Relaxed point defects in GaAl4As3P2 (P21)

Each is one defect in a periodic cell, named by the atoms that it adds and removes. Nearby atoms may have rearranged, and its site needn't be the most stable one. Unless it was free, the lattice is the bulk crystal's, which may come from another functional.

Ge in place of one As atom (Al32As23Ga8GeP16, charge +2, atomic moments summing to 1.6 μB), loosely relaxed in r2SCAN:
80
Lattice="3.4176 -6.4915 9.8622 -3.4176 -6.4915 -9.8622 13.6686 0 0.0006" pbc="T T T"
P -2.304 -7.278 -7.938
P 4.553 -7.295 -7.922
Ga 2.354 -6.432 -7.921
Ga 9.147 -6.42 -7.894
Al -1.136 -6.59 -6.008
Al 5.665 -6.498 -5.989
As 1.199 -7.288 -5.937
As 7.981 -7.295 -5.931
Ge -1.19 -4.001 -5.914
As 5.679 -4.048 -5.932
Al 4.592 -9.748 -3.888
Al 11.422 -9.742 -3.892
As 4.583 -7.297 -3.939
As 11.411 -7.261 -3.932
Al 2.269 -6.514 -3.868
Al 9.078 -6.498 -3.892
As 2.28 -4.065 -3.897
As 9.102 -4.046 -3.943
Al 4.605 -3.241 -3.885
Al 11.402 -3.211 -3.789
P 5.717 -10.535 -1.956
P 12.551 -10.521 -1.95
Ga 1.081 -9.659 -1.986
Ga 7.918 -9.661 -1.974
P 7.966 -7.286 -1.955
Al 5.759 -6.425 -1.977
Al 12.594 -6.419 -1.954
P 5.719 -4.045 -1.954
Ga 7.922 -3.165 -1.958
P 1.127 -7.287 -1.947
P 12.557 -4.04 -1.912
Ga 1.087 -3.165 -1.949
As 2.279 -10.539 -0.022
As 9.098 -10.533 -0.008
Al 4.604 -9.74 -0.017
Al 11.42 -9.738 -0.015
As 4.568 -7.284 -0.014
As 11.395 -7.282 -0.001
Al 2.243 -6.501 -0.003
Al 9.064 -6.501 -0.002
As 2.279 -4.04 0.003
As 9.103 -4.041 -0.001
Al 4.608 -3.259 -0.003
Al 11.425 -3.247 0.023
As 4.576 -0.8 -0.012
As 11.399 -0.79 -0.006
Al 2.249 -0.014 -0.014
Al 9.069 -0.01 -0.008
P 5.719 -10.547 1.927
P 12.522 -10.536 1.941
Al 1.042 -9.655 1.893
P 1.109 -7.282 1.937
P 7.952 -7.287 1.944
P 5.713 -4.047 1.946
Al 7.93 -9.661 1.965
Ga 5.743 -6.429 1.953
Ga 12.565 -6.413 1.973
P 12.545 -4.037 1.958
Al 1.082 -3.18 1.964
Al 7.919 -3.182 1.968
Al 4.695 -9.755 3.896
Al 11.41 -9.733 3.88
As 4.551 -7.308 3.93
As 11.393 -7.288 3.932
Al 2.232 -6.494 3.874
Al 9.075 -6.493 3.873
As 2.268 -4.041 3.926
As 9.099 -4.046 3.928
Al 4.584 -3.266 3.878
Al 11.411 -3.252 3.885
As 7.986 -7.289 5.92
As 14.817 -7.267 5.937
As 5.69 -4.053 5.928
As 12.52 -4.037 5.925
Al 5.667 -6.507 5.983
Al 12.489 -6.487 5.972
P 4.541 -7.285 7.913
P 11.379 -7.284 7.906
Al 9.17 -6.424 7.882
Al 16.01 -6.408 7.9

Ge in place of one As atom (Al72As53Ga18GeP36, charge -1), relaxed in r2SCAN:
180
Lattice="10.2511 6.4915 -9.8616 -10.2519 6.4915 -9.8625 -3.4167 12.9829 9.8619" pbc="T T T"
P 1.113 12.173 -17.777
Ga -1.084 13.063 -17.754
As -2.276 12.188 -15.791
As 1.153 12.19 -13.8
As -1.144 15.432 -13.797
Al -5.673 9.722 -13.731
Al 1.181 9.736 -13.748
Al -1.169 12.975 -13.747
Al 1.179 16.218 -13.737
Al -1.169 19.462 -13.748
P 2.3 8.948 -11.811
P -4.518 8.953 -11.81
Ga -2.323 9.806 -11.845
Ga 4.513 9.806 -11.836
P -2.294 12.196 -11.813
P 4.542 12.195 -11.813
Al -4.508 13.054 -11.828
Al 2.331 13.053 -11.833
P -4.535 15.442 -11.807
P 2.298 15.438 -11.797
Ga -2.325 16.298 -11.835
P -2.295 18.685 -11.81
Al -8.029 6.516 -9.862
Ge -7.97 8.944 -9.85
As -1.145 8.949 -9.864
As 5.693 8.95 -9.863
Al -5.675 9.716 -9.864
Al 1.184 9.726 -9.864
As -5.681 12.198 -9.867
As 1.147 12.192 -9.864
Al -1.189 12.968 -9.861
Al 5.656 12.969 -9.863
As -1.147 15.434 -9.859
Al -5.655 16.213 -9.861
Al 1.185 16.218 -9.855
As -5.691 18.68 -9.864
As 1.146 18.683 -9.862
Al -1.186 19.469 -9.862
As -1.146 21.93 -9.865
P -2.302 5.703 -7.917
P 4.535 5.703 -7.915
Ga -4.518 6.569 -7.908
Ga 2.321 6.562 -7.89
P -4.521 8.954 -7.915
P 2.295 8.952 -7.913
P 9.119 8.954 -7.9
Al -9.153 9.802 -7.923
Al -2.325 9.804 -7.887
Al 4.507 9.804 -7.894
P -9.144 12.202 -7.904
P -2.303 12.193 -7.914
P 4.536 12.192 -7.915
Ga -4.518 13.056 -7.903
Ga 2.325 13.052 -7.893
P -4.54 15.445 -7.91
P 2.296 15.441 -7.907
Al -2.332 16.299 -7.894
P -2.299 18.684 -7.916
Ga -4.512 19.544 -7.893
P -4.544 21.927 -7.916
Al -2.335 22.787 -7.892
Al -8.015 6.496 -5.996
Al -1.174 6.484 -5.983
Al 5.656 6.483 -5.974
Al -5.675 9.721 -5.994
Al 1.175 9.73 -5.974
Al 7.995 9.725 -5.98
Al -8.015 12.981 -5.985
Al -1.176 12.978 -5.985
Al 5.662 12.979 -5.981
Al -5.668 16.224 -5.977
Al 1.171 16.22 -5.973
Al -8.012 19.474 -5.975
Al -1.173 19.469 -5.982
Al -5.666 22.715 -5.981
As -5.695 5.698 -5.934
As 1.145 5.693 -5.927
As -7.997 8.947 -5.916
As -1.14 8.94 -5.922
As 5.675 8.94 -5.921
As -5.695 12.183 -5.932
As 1.143 12.187 -5.926
As 7.975 12.184 -5.927
As -7.985 15.437 -5.924
As -1.149 15.434 -5.929
As 5.686 15.434 -5.924
As -5.692 18.679 -5.925
As 1.145 18.674 -5.926
As -7.984 21.927 -5.923
As -1.146 21.919 -5.931
Al -2.245 3.241 -3.878
As -2.27 5.698 -3.936
As 4.562 5.692 -3.931
Al -4.588 6.485 -3.892
Al 2.242 6.484 -3.876
As -4.563 8.943 -3.943
As 2.275 8.943 -3.931
Al -2.244 9.732 -3.881
Al 4.588 9.732 -3.876
As -9.101 12.184 -3.933
As -2.269 12.189 -3.936
As 4.566 12.186 -3.935
Al -4.592 12.973 -3.892
Al 2.248 12.974 -3.881
As -11.393 15.424 -3.941
As -4.559 15.431 -3.938
As 2.276 15.43 -3.933
Al -9.08 16.232 -3.88
Al -2.242 16.223 -3.882
Al 4.593 16.228 -3.877
As -9.106 18.685 -3.929
As -2.267 18.677 -3.935
As 4.569 18.681 -3.931
Al -4.586 19.472 -3.883
Al 2.252 19.47 -3.884
As -4.548 21.925 -3.945
As 2.269 21.924 -3.946
P -1.119 2.465 -1.964
P 1.113 5.712 -1.959
Al -1.082 6.565 -1.972
Ga -5.741 9.803 -1.974
Ga 1.092 9.802 -1.963
P -5.712 12.192 -1.952
Al -7.923 13.053 -1.973
Al -1.089 13.054 -1.97
Al 5.745 13.051 -1.968
P -7.95 15.436 -1.953
P -1.114 15.44 -1.951
Ga -12.577 16.302 -1.982
Ga -5.741 16.305 -1.974
Ga 1.099 16.303 -1.969
P -5.714 18.69 -1.951
Al -1.086 19.546 -1.97
Al -7.929 19.553 -1.957
Ga 1.127 3.305 -1.904
P -1.123 8.953 -1.945
P 1.12 12.194 -1.948
P 5.716 15.433 -1.947
P 1.125 18.69 -1.949
Al -2.215 3.226 -0.006
As -2.267 5.699 -0.002
Al 2.226 6.459 -0.001
As -4.564 8.946 0.003
As 2.269 8.937 0.007
Al -2.233 9.73 0.001
As -2.274 12.196 -0.002
Al -4.606 12.976 -0.003
Al 2.23 12.972 0.002
As -4.563 15.441 -0.002
As 2.273 15.438 0.002
Al -9.059 16.217 -0.002
Al -2.23 16.22 -0.005
Al 4.605 16.223 -0.002
As -9.113 18.665 -0.004
As -2.271 18.685 -0.004
As 4.566 18.686 -0.003
Al -4.606 19.467 0
Al 2.237 19.467 0.003
P -1.126 8.956 1.95
P -5.714 12.194 1.947
P 1.118 12.196 1.95
P -7.953 15.437 1.949
P -1.12 15.443 1.939
Ga -1.089 6.567 1.97
Al -5.744 9.808 1.972
Al 1.088 9.808 1.97
Ga -7.924 13.054 1.97
Ga -1.094 13.057 1.971
Al -5.745 16.302 1.97
Al 1.091 16.299 1.972
Al -2.246 9.736 3.884
As -2.271 12.191 3.94
Al -4.589 12.982 3.882
As -4.565 15.435 3.932
Al -9.084 16.227 3.877
Al -2.239 16.217 3.881
As -1.159 15.444 5.92
Al -1.175 12.994 5.991
P -2.295 12.18 7.913
Al -4.492 13.068 7.894

Ge in place of one As atom (Al72As53Ga18GeP36, atomic moments summing to 0.5 μB), relaxed in r2SCAN:
180
Lattice="10.2511 6.4915 -9.8616 -10.2519 6.4915 -9.8625 -3.4167 12.9829 9.8619" pbc="T T T"
P 1.108 12.163 -17.772
Ga -1.091 13.044 -17.755
As -2.279 12.184 -15.787
Al 1.181 9.737 -13.751
As 1.156 12.193 -13.798
As -1.148 15.427 -13.806
Al -5.656 9.732 -13.719
Al -1.167 12.971 -13.748
Al -1.168 19.462 -13.749
P -4.511 8.946 -11.801
P 2.291 8.947 -11.811
Ga -2.313 9.807 -11.839
Ga 4.5 9.806 -11.838
P -2.289 12.193 -11.812
P 4.544 12.191 -11.812
Al 2.335 13.049 -11.831
Al -4.497 13.06 -11.825
P -4.531 15.444 -11.814
P 2.297 15.435 -11.829
Ga -2.32 16.299 -11.833
P -2.291 18.684 -11.811
Ga -2.332 22.779 -11.836
Ge -7.938 8.911 -9.872
As -1.14 8.949 -9.861
As 5.667 8.95 -9.86
Al -5.645 9.737 -9.859
Al 1.187 9.728 -9.86
As -5.676 12.209 -9.863
As 1.145 12.194 -9.863
Al -1.187 12.973 -9.86
Al 5.645 12.972 -9.86
As -1.144 15.438 -9.858
Al -5.645 16.214 -9.862
Al 1.186 16.22 -9.875
As -5.69 18.677 -9.862
As 1.149 18.684 -9.863
Al -1.184 19.466 -9.861
As -1.142 21.93 -9.859
P -2.292 5.701 -7.911
P 4.538 5.7 -7.912
Ga -4.508 6.559 -7.9
Ga 2.327 6.561 -7.89
P -4.511 8.943 -7.916
P 2.291 8.947 -7.908
P 9.104 8.939 -7.916
Al -9.211 9.832 -7.933
Al -2.315 9.806 -7.886
Al 4.497 9.808 -7.887
P -9.145 12.209 -7.915
P -2.294 12.191 -7.911
P 4.536 12.193 -7.911
Ga -4.501 13.065 -7.898
Ga 2.326 13.053 -7.892
P -4.535 15.448 -7.907
P 2.294 15.438 -7.923
Al -2.326 16.301 -7.887
P -2.294 18.684 -7.913
Ga -4.51 19.536 -7.891
P -4.551 21.919 -7.906
Al -2.34 22.773 -7.886
Al -8.007 6.477 -5.997
Al -1.171 6.489 -5.977
Al 5.657 6.484 -5.975
As -7.983 8.936 -5.973
Al -5.66 9.73 -6.003
Al 1.175 9.734 -5.973
Al 7.989 9.729 -5.98
Al -8.004 12.983 -5.984
Al -1.171 12.979 -5.979
Al 5.659 12.981 -5.979
Al -5.664 16.226 -5.975
Al 1.171 16.217 -5.982
Al -8.007 19.471 -5.975
Al -1.169 19.463 -5.977
Al -5.669 22.712 -5.971
As -5.688 5.694 -5.929
As 1.148 5.698 -5.919
As -1.137 8.942 -5.919
As 5.674 8.938 -5.922
As -5.687 12.188 -5.936
As 1.147 12.189 -5.924
As 7.975 12.184 -5.93
As -7.983 15.437 -5.924
As -1.148 15.432 -5.919
As 5.684 15.434 -5.926
As -5.689 18.68 -5.921
As 1.148 18.67 -5.924
As -7.992 21.926 -5.919
As -1.146 21.914 -5.929
Al -2.256 3.246 -3.88
As -2.268 5.699 -3.93
As 4.568 5.698 -3.923
Al -4.587 6.484 -3.886
Al 2.251 6.49 -3.876
As -4.571 8.94 -3.944
As 2.273 8.943 -3.93
Al -9.083 9.732 -3.906
Al -2.251 9.738 -3.886
Al 4.587 9.738 -3.877
As -9.099 12.185 -3.939
As -2.268 12.192 -3.933
As 4.566 12.19 -3.933
Al -4.588 12.974 -3.886
Al 2.248 12.975 -3.878
As -11.392 15.423 -3.935
As -4.559 15.429 -3.934
As 2.277 15.429 -3.938
Al -9.078 16.226 -3.876
Al -2.243 16.225 -3.871
Al 4.594 16.225 -3.876
As -9.098 18.68 -3.929
As -2.266 18.677 -3.93
As 4.567 18.678 -3.927
Al -4.583 19.469 -3.879
Al 2.25 19.468 -3.881
As -4.546 21.923 -3.94
As 2.264 21.923 -3.942
Al -1.094 6.577 -1.965
Ga -5.742 9.806 -1.975
Ga 1.084 9.806 -1.967
Al -7.915 13.046 -1.972
Al 5.747 13.044 -1.965
Al -1.085 13.053 -1.965
Ga -5.74 16.302 -1.972
Ga 1.096 16.299 -1.972
Al -7.919 19.544 -1.957
Al -1.083 19.545 -1.968
P -1.147 2.453 -1.945
Ga 1.047 3.347 -1.901
P 1.108 5.723 -1.949
P -1.135 8.959 -1.947
P -5.706 12.19 -1.948
P 1.123 12.192 -1.944
P -7.949 15.428 -1.949
P -1.117 15.438 -1.934
P 5.71 15.426 -1.944
P -5.707 18.687 -1.946
P 1.126 18.684 -1.948
Al -2.258 3.236 0
As -2.276 5.705 -0.001
Al 2.241 6.486 -0.001
As -4.566 8.945 0
As 2.272 8.953 0.004
Al -2.239 9.739 0.002
As -2.271 12.202 0.004
Al -4.602 12.974 0.003
Al 2.234 12.974 0.004
As -4.561 15.438 0
As 2.271 15.44 0.004
Al -9.053 16.21 0.002
Al -2.231 16.22 0.015
Al 4.605 16.216 0.004
As -9.1 18.662 0
As -2.268 18.685 -0.001
As 4.557 18.681 0
Al -11.434 19.454 0.01
Al -4.6 19.466 0.003
Al 2.23 19.467 0.002
Ga -1.1 6.576 1.968
P -1.132 8.96 1.951
Al -5.747 9.806 1.969
Al 1.084 9.807 1.972
P -5.707 12.19 1.953
P 1.124 12.192 1.951
Ga -7.919 13.045 1.975
Ga -1.086 13.054 1.978
P -7.95 15.426 1.952
P -1.125 15.44 1.974
Al -5.745 16.3 1.965
Al 1.087 16.298 1.975
Al -2.249 9.737 3.891
As -2.269 12.194 3.946
Al -4.589 12.98 3.89
As -4.571 15.436 3.94
Al -9.084 16.222 3.874
Al -2.252 16.225 3.914
Al -1.165 12.974 6.002
As -1.145 15.433 5.982
P -2.297 12.171 7.919
Al -4.497 13.051 7.901
